Relaxed crystal structures

BiIn2Se4 (Imma), relaxed in r2SCAN+rVV10:
{"group": "Imma", "cell": {"a": 8.259, "b": 8.392, "c": 11.779}, "sites": [["Bi", "4a", 0, 0, 0], ["In", "4c", 0.25, 0.25, 0.25], ["In", "4e", 0, 0.25, 0.6334], ["Se", "8h", 0, 0.0226, 0.2491], ["Se", "8i", 0.2488, 0.25, 0.0105]]}

BiIn2S4 (Imma), relaxed in r2SCAN+rVV10:
{"group": "Imma", "cell": {"a": 7.875, "b": 8.094, "c": 11.252}, "sites": [["Bi", "4a", 0, 0, 0], ["In", "4c", 0.25, 0.25, 0.25], ["In", "4e", 0, 0.25, 0.6341], ["S", "8h", 0, 0.0239, 0.2501], ["S", "8i", 0.2487, 0.25, 0.0102]]}

ScIn2S4 (Imma), relaxed in r2SCAN+rVV10:
{"group": "Imma", "cell": {"a": 7.701, "b": 7.602, "c": 11.015}, "sites": [["Sc", "4a", 0, 0, 0], ["In", "4c", 0.25, 0.25, 0.25], ["In", "4e", 0, 0.25, 0.6246], ["S", "8h", 0, 0.0131, 0.235], ["S", "8i", 0.2301, 0.25, 0.0081]]}

In2AlS4 (Imma), relaxed in r2SCAN+rVV10:
{"group": "Imma", "cell": {"a": 8.231, "b": 7.299, "c": 9.955}, "sites": [["Al", "4a", 0, 0, 0], ["In", "4c", 0.25, 0.25, 0.25], ["In", "4e", 0, 0.25, 0.589], ["S", "8h", 0, 0.0175, 0.2446], ["S", "8i", 0.1955, 0.25, -0.0055]]}

CdInAlS4 (Imma), relaxed in r2SCAN+rVV10:
{"group": "Imma", "cell": {"a": 7.405, "b": 7.516, "c": 10.667}, "sites": [["Al", "4a", 0, 0, 0], ["Cd", "4c", 0.25, 0.25, 0.25], ["In", "4e", 0, 0.25, 0.638], ["S", "8h", 0, 0.0105, 0.2237], ["S", "8i", 0.2233, 0.25, -0.0006]]}

CuScInS4 (Imma), relaxed in r2SCAN+rVV10:
{"group": "Imma", "cell": {"a": 7.422, "b": 7.292, "c": 10.453}, "sites": [["Sc", "4a", 0, 0, 0], ["In", "4c", 0.25, 0.25, 0.25], ["Cu", "4e", 0, 0.25, 0.6207], ["S", "8h", 0, -0.0005, 0.247], ["S", "8i", 0.242, 0.25, -0.002]]}

YIn2S4 (Imma), relaxed in r2SCAN+rVV10:
{"group": "Imma", "cell": {"a": 7.688, "b": 8.124, "c": 11.113}, "sites": [["Y", "4a", 0, 0, 0], ["In", "4c", 0.25, 0.25, 0.25], ["In", "4e", 0, 0.25, 0.6372], ["S", "8h", 0, 0.0234, 0.2466], ["S", "8i", 0.2398, 0.25, 0.0057]]}

In2ZrS4 (Imma), relaxed in r2SCAN:
{"group": "Imma", "cell": {"a": 8.239, "b": 7.49, "c": 10.976}, "sites": [["Zr", "4a", 0, 0, 0], ["In", "4c", 0.25, 0.25, 0.25], ["In", "4e", 0, 0.25, 0.612], ["S", "8h", 0, 0.0156, 0.2351], ["S", "8i", 0.2171, 0.25, 0.0068]]}

In3Se2S2 (Imma), relaxed in r2SCAN:
{"group": "Imma", "cell": {"a": 7.937, "b": 8.11, "c": 11.228}, "sites": [["In", "4a", 0, 0, 0], ["In", "4c", 0.25, 0.25, 0.25], ["In", "4e", 0, 0.25, 0.6504], ["S", "8h", 0, 0.0255, 0.2376], ["Se", "8i", 0.2389, 0.25, 0.0022]]}

LuIn2S4 (Imma), relaxed in r2SCAN+rVV10:
{"group": "Imma", "cell": {"a": 7.671, "b": 7.923, "c": 11.129}, "sites": [["Lu", "4a", 0, 0, 0], ["In", "4c", 0.25, 0.25, 0.25], ["In", "4e", 0, 0.25, 0.6337], ["S", "8h", 0, 0.0188, 0.2405], ["S", "8i", 0.2365, 0.25, 0.0069]]}

ScIn2S4 (Cmmm), relaxed in r2SCAN+rVV10:
{"group": "Cmmm", "cell": {"a": 7.738, "b": 10.596, "c": 3.789}, "sites": [["Sc", "2a", 0, 0, 0], ["In", "4f", 0.25, 0.25, 0.5], ["S", "4h", 0.2298, 0, 0.5], ["S", "4i", 0, 0.2464, 0]]}

ScIn2S4 (C2/m), relaxed in r2SCAN+rVV10:
{"group": "C2/m", "cell": {"a": 19.114, "b": 3.764, "c": 9.216, "beta": 103.41}, "sites": [["In", "2b", 0, 0.5, 0], ["In", "2d", 0, 0.5, 0.5], ["In", "4i", 0.7994, 0, 0.1539], ["Sc", "4i", 0.8421, 0, 0.5357], ["S", "4i", 0.5883, 0, 0.3187], ["S", "4i", 0.2681, 0, 0.3514], ["S", "4i", 0.9245, 0, 0.3438], ["S", "4i", 0.6673, 0, 0.0034]]}

ScIn2S4 (P-3m1), relaxed in r2SCAN+rVV10:
{"group": "P-3m1", "cell": {"a": 3.846, "c": 26.723}, "sites": [["In", "2c", 0, 0, 0.0522], ["S", "2d", "1/3", "2/3", 0.0965], ["S", "2c", 0, 0, 0.2092], ["In", "2d", "1/3", "2/3", 0.7478], ["S", "2d", "1/3", "2/3", 0.6588], ["Sc", "2c", 0, 0, 0.3991], ["S", "2d", "1/3", "2/3", 0.4422]]}

ScIn2S4 (P1), relaxed in r2SCAN+rVV10:
{"group": "P1", "cell": {"a": 3.802, "b": 9.048, "c": 9.798, "alpha": 76.22, "beta": 78.98, "gamma": 89.85}, "sites": [["Sc", "1a", 0, 0, 0], ["Sc", "1a", 0.4143, 0.677, 0.1729], ["In", "1a", 0.0782, 0.4031, 0.8894], ["In", "1a", 0.3107, 0.8509, 0.647], ["In", "1a", 0.3706, 0.2693, 0.283], ["In", "1a", 0.7185, 0.3381, 0.5823], ["S", "1a", 0.1356, 0.1927, 0.7465], ["S", "1a", 0.297, 0.4821, 0.4215], ["S", "1a", 0.4728, 0.1841, 0.0541], ["S", "1a", 0.5406, 0.8504, 0.9203], ["S", "1a", 0.6489, 0.542, 0.7375], ["S", "1a", 0.7957, 0.1304, 0.4331], ["S", "1a", 0.8792, 0.8266, 0.2422], ["S", "1a", 0.9445, 0.4904, 0.1155]]}
